Relaxed point defects in CuI (Pnma)

Each is one defect in a periodic cell, named by the atoms that it adds and removes. Nearby atoms may have rearranged, and its site needn't be the most stable one. Unless it was free, the lattice is the bulk crystal's, which may come from another functional.

One interstitial H atom (Cu24HI24, charge +1), relaxed in HSE06:
49
Lattice="-7.0726 0 7.204 7.0726 0 7.204 0 12.6536 0" pbc="T T T"
I -1.671 3.166 3.026
I -1.641 7.385 3.012
I -1.647 11.596 3.028
Cu 2.754 3.22 3.074
Cu 2.836 7.347 3.064
Cu 2.806 11.702 3.204
Cu -2.812 1.038 4.061
Cu -2.794 5.315 4.118
Cu -2.778 9.478 4.087
I 1.547 1.159 4.168
I 1.644 5.304 4.204
I 1.734 9.505 4.197
H 3.509 12.285 4.523
I -1.884 1.069 6.585
I -1.878 5.259 6.636
I 5.184 5.255 6.63
I -1.849 9.455 6.606
I 5.254 9.514 6.617
Cu -6.277 1.024 6.746
I 5.213 1.038 6.653
Cu -6.335 5.317 6.698
Cu 0.766 5.316 6.74
Cu -6.272 9.495 6.739
Cu 0.786 9.482 6.718
Cu 0.754 1.071 6.755
Cu -0.678 11.606 7.48
Cu -0.758 3.161 7.705
Cu -0.711 7.342 7.71
Cu 6.329 7.351 7.704
I -5.184 3.18 7.773
I 1.866 3.177 7.824
Cu 6.352 3.185 7.753
I -5.169 7.384 7.792
I 1.921 7.403 7.806
I 1.918 11.62 7.779
Cu 6.391 11.605 7.77
I -5.128 11.611 7.885
I -1.61 11.574 10.103
I -1.614 7.339 10.222
I -1.707 3.086 10.264
Cu 2.787 7.374 10.333
Cu 2.784 11.627 10.319
Cu 2.757 3.16 10.351
Cu -2.8 5.28 11.338
Cu -2.7 9.45 11.304
Cu -2.779 0.96 11.365
I 1.632 1.044 11.424
I 1.647 5.276 11.401
I 1.669 9.516 11.416

One interstitial H atom (Cu24HI24, atomic moments summing to 0.8 μB), relaxed in HSE06:
49
Lattice="-7.0726 0 7.204 7.0726 0 7.204 0 12.6536 0" pbc="T T T"
I -1.724 3.204 3.024
I -1.642 7.381 2.979
I -1.661 11.592 3.009
Cu 2.728 3.173 3.142
Cu 2.844 7.344 3.086
Cu 2.855 11.694 3.408
Cu -2.801 1.036 4.075
I 1.362 1.191 4.061
Cu -2.814 5.332 4.107
Cu -2.762 9.477 4.071
I 1.658 5.307 4.218
I 1.717 9.461 4.186
H 3.579 12.168 4.811
I -1.943 1.054 6.601
Cu 0.696 1.057 6.592
I -1.885 5.267 6.622
I 5.195 5.269 6.611
I -1.833 9.461 6.572
I 5.271 9.542 6.581
I 5.28 1.104 6.727
Cu -6.32 5.322 6.715
Cu 0.762 5.312 6.742
Cu -6.246 9.533 6.741
Cu 0.803 9.499 6.703
Cu -6.225 1.02 6.767
Cu -0.671 11.617 7.52
Cu -0.801 3.143 7.696
Cu -0.729 7.352 7.685
Cu 6.324 7.389 7.652
I 1.943 11.651 7.7
I -5.15 3.212 7.782
I 1.815 3.151 7.806
Cu 6.395 3.22 7.785
I -5.171 7.396 7.795
I 1.908 7.401 7.815
Cu 6.42 11.623 7.756
I -5.116 11.602 7.933
I -1.522 11.522 10.036
I -1.613 7.328 10.206
Cu 2.776 11.64 10.246
I -1.739 3.039 10.262
Cu 2.726 3.162 10.325
Cu 2.787 7.372 10.332
Cu -2.696 9.492 11.242
Cu -2.769 5.24 11.292
I 1.638 1.043 11.416
I 1.628 5.283 11.396
I 1.692 9.519 11.403
Cu -2.8 0.91 11.48

One interstitial H atom (Cu24HI24, charge -1), loosely relaxed in HSE06:
49
Lattice="-7.0726 0 7.204 7.0726 0 7.204 0 12.6536 0" pbc="T T T"
I -1.638 11.633 3.029
Cu 2.4 12.179 3.014
I -1.721 3.263 3.062
I -1.572 7.374 3.111
Cu 2.811 7.549 3.286
Cu -2.858 1.088 3.884
Cu -2.672 9.513 4.113
Cu -2.845 5.335 4.228
I 1.689 5.391 4.22
I 1.818 9.835 4.187
I 1.255 1.365 4.485
I 5.136 1.104 6.545
Cu 0.733 5.364 6.64
Cu -6.411 9.302 6.6
I -1.769 9.56 6.647
I -1.876 1.09 6.702
I -1.887 5.275 6.701
I 5.187 5.317 6.706
I 5.15 9.408 6.688
Cu 0.855 9.596 6.711
Cu -6.416 1.06 6.834
Cu -6.32 5.287 6.853
Cu 0.736 1.155 7.016
I -5.386 11.447 7.631
Cu 6.159 11.671 7.639
Cu 6.262 3.131 7.713
Cu -0.737 7.392 7.738
Cu 6.404 7.341 7.819
I 1.902 7.441 7.787
I 2.009 11.679 7.837
I -5.263 3.153 7.9
Cu -0.728 3.204 7.925
I 1.885 3.323 7.91
I -5.128 7.396 7.885
Cu -0.62 11.632 7.878
Cu -2.482 0.272 9.099
H -3.999 0.716 9.151
Cu -3.846 1.998 10.201
Cu 2.888 7.31 10.237
I -1.61 7.381 10.247
I -1.668 3.235 10.372
Cu 2.73 3.234 10.403
Cu 2.765 11.634 10.387
I -1.144 11.381 10.468
Cu -2.685 9.499 11.318
Cu -2.815 5.358 11.406
I 1.811 9.403 11.415
I 1.664 1.103 11.472
I 1.629 5.347 11.495
